Relaxed structures: Pnma Ca2Ge(001) on Pnma Ca2Si(001)

1 cell of Ca2Ge(001) on 1 of Ca2Si(001), with [010] along [010]; the film is strained by −0.3% and −0.3% in the plane and +0.3% along its normal. The learned potential PET-MAD placed the film on the substrate, for up to three pairs of terminations. DFT then relaxed up to 6 Å on each side of the interface, with the rest of the substrate held and the rest of the film rigid, and the same atoms of each slab alone.

The interface (40 Ca, 10 Ge and 10 Si atoms), relaxed in r2SCAN+rVV10:
60
Lattice="4.809 0 0 0 7.5898 0 0 0 57.6" pbc="T T F"
Ca 3.606 3.542 7.147
Si 1.2 1.941 7.776
Ca 1.194 6.577 7.792
Ca 3.605 1.074 9.265
Si 3.599 5.679 9.42
Ca 1.201 3.678 10.169
Ca 1.206 7.482 11.438
Si 3.607 1.921 12.111
Ca 3.607 4.967 12.371
Ca 1.202 2.623 13.723
Si 1.202 5.669 13.984
Ca 3.607 0.145 14.654
Ca 3.607 3.94 15.939
Si 1.202 1.874 16.61
Ca 1.202 6.418 16.87
Ca 3.607 1.172 18.223
Si 3.607 5.716 18.483
Ca 1.202 3.65 19.153
Ca 1.202 7.444 20.439
Si 3.607 1.921 21.109
Ca 3.607 4.967 21.369
Ca 1.202 2.623 22.722
Si 1.202 5.669 22.982
Ca 3.607 0.151 23.648
Ca 3.61 3.957 24.916
Si 1.207 1.885 25.595
Ca 1.205 6.429 25.848
Ca 3.612 1.198 27.195
Si 3.61 5.74 27.453
Ca 1.207 3.671 28.125
Ca 1.209 7.46 29.386
Ge 3.613 1.943 30.073
Ca 3.613 4.994 30.327
Ca 1.208 2.633 31.682
Ge 1.208 5.687 31.936
Ca 3.614 0.164 32.614
Ca 3.613 3.951 33.887
Ge 1.207 1.889 34.569
Ca 1.208 6.426 34.813
Ca 3.612 1.196 36.188
Ge 3.613 5.731 36.432
Ca 1.208 3.687 37.109
Ca 1.212 7.484 38.401
Ge 3.616 1.934 39.081
Ca 3.614 4.986 39.324
Ca 1.21 2.627 40.703
Ge 1.209 5.683 40.945
Ca 3.614 0.136 41.627
Ca 3.61 3.93 42.915
Ge 1.207 1.889 43.596
Ca 1.208 6.426 43.84
Ca 3.612 1.196 45.215
Ge 3.613 5.731 45.459
Ca 1.211 3.711 46.142
Ca 1.21 7.499 47.419
Ge 3.61 1.89 48.183
Ca 3.613 4.893 48.308
Ca 1.205 2.807 49.819
Ge 1.206 5.755 49.814
Ca 3.612 7.326 50.486

The slab of Pnma Ca2Si(001) alone (20 Ca and 10 Si atoms), relaxed in r2SCAN+rVV10:
30
Lattice="4.809 0 0 0 7.5898 0 0 0 34.56" pbc="T T F"
Ca 3.606 3.542 6.882
Si 1.2 1.941 7.511
Ca 1.194 6.577 7.527
Ca 3.605 1.074 9
Si 3.599 5.679 9.155
Ca 1.201 3.678 9.905
Ca 1.206 7.482 11.174
Si 3.607 1.921 11.846
Ca 3.607 4.967 12.106
Ca 1.202 2.623 13.459
Si 1.202 5.669 13.719
Ca 3.607 0.145 14.389
Ca 3.607 3.94 15.674
Si 1.202 1.874 16.345
Ca 1.202 6.418 16.605
Ca 3.607 1.172 17.958
Si 3.607 5.716 18.218
Ca 1.202 3.65 18.888
Ca 1.202 7.444 20.174
Si 3.607 1.921 20.844
Ca 3.607 4.967 21.104
Ca 1.202 2.623 22.457
Si 1.202 5.669 22.717
Ca 3.607 0.111 23.373
Ca 3.607 3.911 24.669
Si 1.201 1.922 25.429
Ca 1.202 6.515 25.562
Ca 3.606 1.028 27.056
Si 3.606 5.639 27.058
Ca 1.201 4.067 27.703

The strained slab of Pnma Ca2Ge(001) alone (20 Ca and 10 Ge atoms), relaxed in r2SCAN+rVV10:
30
Lattice="4.809 0 0 0 7.5898 0 0 0 34.56" pbc="T T F"
Ca 1.207 0.3 6.813
Ge 3.612 1.865 7.472
Ca 3.612 4.839 7.466
Ca 1.208 2.734 8.986
Ge 1.207 5.743 9.102
Ca 3.613 0.124 9.864
Ca 3.613 3.922 11.169
Ge 1.206 1.894 11.834
Ca 1.208 6.431 12.078
Ca 3.612 1.201 13.453
Ge 3.613 5.736 13.697
Ca 1.208 3.692 14.375
Ca 1.212 7.489 15.666
Ge 3.615 1.939 16.346
Ca 3.614 4.991 16.589
Ca 1.21 2.633 17.968
Ge 1.209 5.688 18.21
Ca 3.614 0.141 18.892
Ca 3.61 3.935 20.18
Ge 1.206 1.894 20.861
Ca 1.208 6.431 21.105
Ca 3.612 1.201 22.48
Ge 3.613 5.736 22.724
Ca 1.211 3.716 23.407
Ca 1.21 7.505 24.685
Ge 3.61 1.895 25.448
Ca 3.613 4.899 25.573
Ca 1.205 2.812 27.084
Ge 1.205 5.761 27.079
Ca 3.612 7.331 27.751
